Relaxed surfaces of SmInO3 (Pnma)

Miller indices refer to the conventional cell with roughly a = 6.0 Å, b = 8.2 Å, c = 5.6 Å. A slab's termination, or an adsorbate's site, needn't be the most stable one. Unless it was free, the lattice is the bulk crystal's, which may come from another functional.

A (121) slab (16 In, 48 O and 16 Sm atoms), relaxed in r2SCAN+rVV10:
80
Lattice="8.1052 0 0 -0.4652 11.4481 0 0 0 26.4851" pbc="T T F"
O 7.199 9.854 7.789
O 3.983 2.019 8.01
O -0.138 3.633 8.101
O 2.162 5.35 8.214
O 4.152 7.748 8.165
Sm 2.11 3.091 8.722
Sm 5.954 3.038 8.896
In 0.18 5.56 8.886
In -0.258 11.371 8.912
In 4.272 0.226 9.015
Sm 6.13 8.486 9.049
In 3.997 5.885 9.06
O 1.886 10.802 9.078
O 6.35 0.799 9.233
Sm 2.298 8.575 9.211
O 6.114 5.566 9.352
O 0.24 7.56 9.611
O 4.465 9.832 10.043
O 0.995 1.597 10.099
O 3.781 3.992 10.068
O 3.214 6.981 10.715
O 0.617 4.685 10.796
O 7.541 10.336 10.79
O 4.024 0.964 11.028
O 6.328 2.955 11.148
O 6.08 7.751 11.504
Sm 2.003 0.058 11.622
Sm 6.229 0.199 11.568
In 0.279 2.836 11.799
Sm 6.57 5.497 11.752
In -0.058 8.516 11.755
In 4.135 8.58 11.82
O 2.002 9.232 11.752
In 4.3 2.905 11.871
Sm 2.332 5.471 12.153
O 2.273 3.014 12.577
O 8.011 1.008 12.801
O 4.584 4.889 12.757
O 0.525 6.759 12.805
O 4.803 10.191 13.057
O 7.587 4.135 13.428
O 4.845 1.869 13.684
O 3.76 7.567 13.68
O -0.299 9.436 13.729
O 2.012 11.312 13.908
Sm 1.953 8.855 14.332
In -0.014 11.421 14.614
In 4.472 0.041 14.686
O 2.284 5.093 14.733
In 0.15 5.746 14.666
In 4.343 5.81 14.73
Sm 5.82 8.829 14.733
Sm 6.626 2.679 14.917
Sm 2.747 2.82 14.863
O 6.31 6.575 14.981
O 6.063 11.37 15.337
O 0.727 1.914 15.458
O 4.849 3.99 15.695
O 3.668 9.641 15.689
O 1.072 7.345 15.77
O 3.755 1.281 16.386
O -0.18 4.494 16.442
O 0.504 10.333 16.417
O 4.045 6.766 16.874
O 6.277 8.76 17.133
O 6.505 2.079 17.252
Sm 1.987 5.751 17.274
O 2.399 3.524 17.407
Sm 6.26 5.84 17.436
In 0.288 8.441 17.425
In 0.478 2.652 17.47
In 4.543 2.955 17.573
In 4.105 8.766 17.599
Sm 6.437 11.288 17.589
Sm 2.175 11.235 17.763
O 0.133 6.578 18.32
O 2.123 8.976 18.271
O 4.423 10.692 18.384
O 0.768 0.859 18.475
O 5.192 4.472 18.696

A (100) slab (8 In, 24 O and 8 Sm atoms), relaxed in r2SCAN+rVV10:
40
Lattice="5.5643 0 0 0 8.0982 0 0 0 26.5713" pbc="T T F"
O 0.84 4.204 8.048
O 0.84 7.943 8.048
O 3.51 6.074 8.463
Sm 0.146 2.025 8.664
In 2.722 4.184 8.938
In 2.722 7.963 8.938
O 2.333 2.025 9.064
Sm 0.084 6.074 9.107
O 4.445 0.562 10.006
O 4.445 3.487 10.006
O 1.794 4.578 10.79
O 1.794 7.569 10.79
Sm 2.951 2.025 11.4
O 4.815 6.074 11.399
In 5.556 4.092 11.787
In 5.556 8.055 11.787
O 0.704 2.025 11.99
Sm 2.682 6.074 12.288
O 3.854 0.542 12.956
O 3.854 3.507 12.956
O 1.072 4.591 13.616
O 1.072 7.556 13.616
Sm 5.464 2.025 14.283
O 3.486 6.074 14.581
In 2.774 0.043 14.784
In 2.774 4.006 14.784
O 2.033 2.025 15.172
Sm 0.168 6.074 15.171
O 4.576 0.529 15.781
O 4.576 3.52 15.781
O 1.662 4.611 16.565
O 1.662 7.536 16.565
Sm 2.866 2.025 17.464
O 5.115 6.074 17.508
In 5.504 0.135 17.633
In 5.504 3.914 17.633
Sm 2.928 6.074 17.907
O 0.728 2.025 18.108
O 3.622 0.155 18.524
O 3.622 3.894 18.524

A (001) slab (8 In, 24 O and 8 Sm atoms), relaxed in r2SCAN+rVV10:
40
Lattice="5.8934 0 0 0 8.0982 0 0 0 27.9169" pbc="T T F"
O 0.538 2.025 8.95
O 3.893 4.126 8.975
O 3.893 8.022 8.975
Sm 2.772 2.025 9.389
Sm 2.898 6.074 9.673
In 5.824 0.085 9.767
In 5.824 3.964 9.767
O 0.568 6.074 9.871
O 1.854 0.515 10.879
O 1.854 3.534 10.879
O 5.098 0.355 11.708
O 5.098 3.694 11.708
O 3.492 6.074 11.771
In 3.16 0.021 12.531
Sm 0.588 2.025 12.468
In 3.16 4.028 12.531
Sm 5.715 6.074 12.714
O 2.82 2.025 13.267
O 1.424 4.671 13.671
O 1.424 7.476 13.671
O 4.37 4.671 14.246
O 4.37 7.476 14.246
O 5.767 2.025 14.65
Sm 2.768 6.074 15.203
In 0.213 0.021 15.386
Sm 3.534 2.025 15.449
In 0.213 4.028 15.386
O 0.545 6.074 16.146
O 2.152 0.355 16.209
O 2.152 3.694 16.209
O 4.8 0.515 17.038
O 4.8 3.534 17.038
O 3.515 6.074 18.046
In 2.877 0.085 18.15
In 2.877 3.964 18.15
Sm 5.845 6.074 18.244
Sm 5.719 2.025 18.528
O 0.946 4.126 18.942
O 0.946 8.022 18.942
O 3.485 2.025 18.967

A (120) slab (16 In, 48 O and 16 Sm atoms), relaxed in r2SCAN+rVV10:
80
Lattice="5.5643 0 0 0 14.3007 0 0 0 28.2978" pbc="T T F"
O 3.762 12.853 7.8
O 1.53 5.999 8.123
O 4.774 3.579 8.245
O 4.158 8.929 8.227
Sm 2.859 10.881 8.224
In 2.854 0.204 8.464
In 2.918 7.391 8.552
O 0.718 11.133 8.567
Sm 2.735 4.032 8.652
O 1.865 1.906 8.864
O 4.475 0.689 9.675
In 5.552 2.509 9.811
O 1.617 8.43 9.824
Sm 5.405 12.886 9.834
O 3.664 5.9 9.863
In 5.483 9.681 9.895
Sm 0.294 6.325 10.106
O 3.797 11.01 10.226
O 2.002 13.538 10.185
O 1.134 4.298 10.591
O 3.859 3.2 11.104
O 4.74 8.242 11.329
Sm 2.89 1.121 11.517
O 1.02 10.851 11.474
In 2.835 4.986 11.699
In 2.728 12.143 11.725
O 0.712 1.687 11.773
Sm 2.593 8.886 11.92
O 4.574 13.216 11.95
O 1.675 6.769 12.187
O 4.481 5.603 12.854
Sm 5.472 3.495 13.042
O 1.811 13.438 13.116
In 5.479 7.431 13.25
O 3.447 10.68 13.164
In 0.025 0.267 13.29
O 3.883 1.518 13.543
O 2.066 4.098 13.509
Sm 0.034 11.325 13.511
O 0.948 9.205 13.933
O 3.73 8.067 14.365
O 1.101 1.453 14.755
Sm 2.816 5.948 14.786
O 4.848 13.174 14.789
In 2.807 2.705 15.008
In 2.697 9.842 15.048
O 0.665 6.593 15.134
O 4.593 3.834 15.182
Sm 2.69 13.777 15.256
O 1.699 11.669 15.444
O 4.457 10.503 16.111
O 1.792 4.057 16.348
Sm 5.375 8.387 16.378
O 3.494 1.285 16.525
In 5.51 5.129 16.573
In 0.053 12.287 16.599
Sm 0.108 1.85 16.781
O 3.802 6.422 16.824
O 1.958 9.03 16.969
O 1.076 14.072 17.194
O 3.916 12.975 17.707
O 4.784 3.735 18.112
O 1.015 6.262 18.072
Sm 3.076 10.947 18.192
In 2.701 7.592 18.403
O 0.882 11.373 18.435
In 2.77 0.463 18.487
Sm 2.623 4.386 18.464
O 4.399 8.843 18.474
O 1.692 2.283 18.623
O 4.647 1.066 19.434
Sm 5.517 13.24 19.646
O 3.5 6.14 19.731
In 0.136 9.881 19.746
In 0.071 2.767 19.834
Sm 0.076 6.391 20.074
O 1.376 8.343 20.071
O 1.991 13.694 20.053
O 4.312 11.274 20.175
O 0.98 4.42 20.498

A (121) slab (24 In, 72 O and 24 Sm atoms), relaxed in r2SCAN+rVV10 with the first 42 atoms held:
120
Lattice="8.1052 0 0 -0.4652 11.4481 0 0 0 32.2091" pbc="T T F"
O 4.795 10.236 13.031
O 7.596 4.09 13.454
O 4.882 1.834 13.614
O 3.688 7.535 13.638
O -0.256 9.489 13.779
O 2.016 11.413 13.95
Sm 1.945 8.839 14.43
Sm 5.84 8.721 14.548
O 2.27 5.01 14.63
In 0.465 0.009 14.674
In 4.518 0.009 14.674
In 0.233 5.733 14.674
In 4.285 5.733 14.674
O 6.301 6.456 14.717
Sm 2.731 2.745 14.799
Sm 6.626 2.627 14.917
O 6.555 0.053 15.397
O 0.721 1.977 15.568
O 4.882 3.932 15.709
O 3.688 9.632 15.733
O 0.975 7.377 15.893
O 3.776 1.23 16.316
O -0.132 4.675 16.5
O 0.597 10.423 16.476
O 4.029 6.629 16.641
O 6.301 8.553 16.812
Sm 6.23 5.979 17.292
Sm 2.02 5.861 17.41
O 6.555 2.15 17.492
In 0.465 2.873 17.536
In 4.518 2.873 17.536
In 0.233 8.597 17.536
In 4.285 8.597 17.536
O 2.481 3.597 17.579
Sm 6.551 11.334 17.661
Sm 2.34 11.216 17.78
O 2.27 8.641 18.259
O 4.541 10.565 18.43
O 1.062 1.072 18.571
O -0.132 6.772 18.595
O 5.26 4.517 18.755
O 7.596 9.818 19.178
O 7.207 9.817 7.827
O 3.968 2.037 7.997
O 7.941 3.674 8.117
O 2.128 5.384 8.246
O 4.152 7.756 8.152
Sm 2.091 3.104 8.704
Sm 5.939 3.051 8.9
In 0.15 5.587 8.936
In -0.263 11.366 8.924
In 4.261 0.235 8.994
O 1.876 10.813 9.036
In 3.989 5.901 9.059
Sm 6.115 8.483 9.092
O 6.342 0.807 9.205
Sm 2.287 8.592 9.18
O 6.101 5.637 9.427
O 0.234 7.589 9.678
O 3.762 4.002 10.041
O 4.445 9.834 10.029
O 0.98 1.616 10.094
O 3.205 7.014 10.7
O 0.574 4.722 10.841
O 7.541 10.38 10.825
O 4.012 0.967 10.994
O 6.321 2.928 11.136
Sm 6.227 0.259 11.568
Sm 1.997 0.112 11.661
O 6.08 7.819 11.664
In 0.258 2.851 11.799
In 4.293 2.902 11.835
In -0.024 8.558 11.774
In 4.081 8.62 11.813
O 2.001 9.295 11.766
Sm 6.571 5.551 11.865
Sm 2.331 5.488 12.123
O 2.27 2.948 12.536
O 4.557 4.858 12.714
O 0.578 6.809 12.849
O 7.997 1.045 12.858
O 4.172 1.797 19.36
O 4.859 7.561 19.351
O 0.193 3.748 19.495
O 2.481 5.658 19.673
Sm 2.419 3.118 20.086
Sm 6.285 3.055 20.344
In 4.774 0.049 20.435
In 0.458 5.705 20.374
In 4.492 5.755 20.41
O 2.284 10.759 20.443
In 0.204 11.434 20.396
O 6.775 0.788 20.545
Sm 2.754 8.494 20.548
Sm 6.629 8.347 20.641
O 6.535 5.678 21.073
O 0.738 7.64 21.215
O 4.176 3.884 21.368
O 4.85 9.674 21.384
O 1.545 1.592 21.509
O 3.77 6.991 22.115
O 0.988 4.604 22.168
O -0.16 10.22 22.18
O 4.516 1.017 22.531
O 6.755 2.969 22.782
Sm 2.463 0.014 23.029
O 6.513 7.799 23.004
Sm 6.74 0.123 23.117
In 0.761 2.706 23.15
In 0.489 8.372 23.215
O 2.409 9.242 23.173
In 4.6 3.019 23.273
Sm 6.916 5.556 23.31
In 4.548 8.689 23.285
Sm 2.66 5.502 23.505
O 2.623 3.222 23.963
O 0.598 0.851 24.058
O 4.914 4.932 24.092
O 0.782 6.569 24.212
O 5.183 10.237 24.382
